Relaxed structures: I4/mmm SnF4(001) on I41/a BaWO4(001)

2 cells of SnF4(001) on 1 of BaWO4(001), with [1-10] along [100]; the film is strained by −2.4% and −2.4% in the plane and +0.5% along its normal. The learned potential PET-MAD placed the film on the substrate, for up to three pairs of terminations. DFT then relaxed up to 6 Å on each side of the interface, with the rest of the substrate held and the rest of the film rigid, and the same atoms of each slab alone.

The interface (6 Ba, 40 F, 24 O, 10 Sn and 6 W atoms), relaxed in r2SCAN+rVV10:
86
Lattice="5.609 0 0 0 5.609 0 0 0 51.2" pbc="T T F"
O 4.385 2.014 6.544
O 1.208 3.602 6.544
W 5.605 2.802 7.549
Ba 2.805 5.607 7.464
O 0.81 1.493 8.483
O 4.795 4.106 8.495
O 3.533 1.507 9.62
O 2.076 4.098 9.618
Ba 0.001 0 10.606
W 2.805 2.803 10.608
O 1.509 2.088 11.605
O 4.1 3.521 11.605
O 4.1 0.717 12.746
O 1.509 4.892 12.746
W 2.804 0 13.746
Ba 0 2.804 13.746
O 2.088 1.295 14.745
O 3.521 4.314 14.745
O 4.892 1.295 15.886
O 0.717 4.314 15.886
W 0 0 16.886
Ba 2.804 2.804 16.886
O 1.295 0.717 17.886
O 4.314 4.892 17.886
O 4.314 2.088 19.026
O 1.295 3.521 19.026
Ba 2.803 0.001 20.036
W 5.608 2.807 20.022
O 0.727 1.513 21.014
O 4.882 4.103 21.012
O 3.599 1.537 22.168
O 2.007 4.081 22.178
Ba 5.608 0.009 23.133
W 2.808 2.808 23.162
O 1.61 1.998 24.189
O 4.02 3.616 24.174
F 4.229 1.008 25.322
F 1.296 4.58 25.327
F 0.189 2.58 26.988
F 2.993 3.016 26.97
Sn 4.178 1.393 27.167
Sn 1.375 4.2 27.172
F 2.556 0.215 27.294
F 5.366 5.386 27.355
F 4.126 1.545 29.053
F 1.359 4.045 29.058
F 1.271 1.342 29.24
F 4.083 4.237 29.24
Sn 1.277 1.387 31.128
F 2.678 2.79 31.125
F 5.481 2.786 31.126
Sn 4.082 4.191 31.128
F 2.677 5.591 31.126
F 5.482 5.594 31.125
F 1.276 1.385 33.035
F 4.08 1.385 33.044
F 1.275 4.189 33.044
F 4.08 4.19 33.035
F 2.677 2.786 34.949
F 5.482 2.79 34.948
F 2.678 5.594 34.948
F 5.481 5.591 34.949
Sn 4.082 1.387 34.952
Sn 1.277 4.191 34.952
F 1.275 1.385 36.867
F 4.08 1.385 36.858
F 1.276 4.19 36.858
F 4.08 4.189 36.867
Sn 1.277 1.387 38.775
F 2.678 2.79 38.772
F 5.481 2.786 38.772
Sn 4.082 4.191 38.775
F 2.677 5.591 38.772
F 5.482 5.594 38.772
F 1.277 1.381 40.672
F 4.082 4.186 40.672
F 4.076 1.378 40.793
F 1.272 4.182 40.793
Sn 4.085 1.374 42.69
F 2.689 2.783 42.704
F 5.489 2.775 42.709
Sn 1.281 4.178 42.69
F 2.684 5.58 42.709
F 5.493 5.588 42.704
F 4.078 1.376 44.571
F 1.274 4.181 44.571

The strained slab of I4/mmm SnF4(001) alone (40 F and 10 Sn atoms), relaxed in r2SCAN+rVV10:
50
Lattice="5.609 0 0 0 5.609 0 0 0 33.6" pbc="T T F"
F 4.075 1.376 7.154
F 1.273 4.187 7.154
F 2.376 0.276 8.999
Sn 4.077 1.38 9.026
F 0.169 2.483 8.992
F 2.974 3.081 8.995
Sn 1.273 4.184 9.027
F 5.18 5.288 8.997
F 4.078 1.384 10.916
F 1.27 4.183 10.917
F 1.273 1.383 11.168
F 4.074 4.19 11.168
Sn 1.272 1.387 13.056
F 2.672 2.79 13.053
F 5.476 2.787 13.054
Sn 4.076 4.191 13.056
F 2.671 5.591 13.054
F 5.477 5.595 13.053
F 1.27 1.386 14.963
F 4.074 1.385 14.972
F 1.27 4.19 14.972
F 4.075 4.19 14.963
Sn 4.076 1.387 16.879
F 2.671 2.787 16.877
F 5.477 2.79 16.876
Sn 1.272 4.191 16.879
F 2.672 5.595 16.876
F 5.476 5.591 16.877
F 1.27 1.385 18.795
F 4.075 1.386 18.786
F 1.27 4.19 18.786
F 4.074 4.19 18.795
Sn 1.272 1.387 20.703
F 2.672 2.79 20.699
F 5.476 2.787 20.7
Sn 4.076 4.191 20.703
F 2.671 5.591 20.7
F 5.477 5.595 20.699
F 1.272 1.381 22.599
F 4.076 4.186 22.599
F 4.071 1.378 22.721
F 1.266 4.182 22.721
Sn 4.08 1.374 24.618
F 2.683 2.783 24.632
F 5.483 2.775 24.637
Sn 1.275 4.179 24.618
F 2.679 5.58 24.637
F 5.488 5.588 24.632
F 4.073 1.376 26.499
F 1.268 4.181 26.499
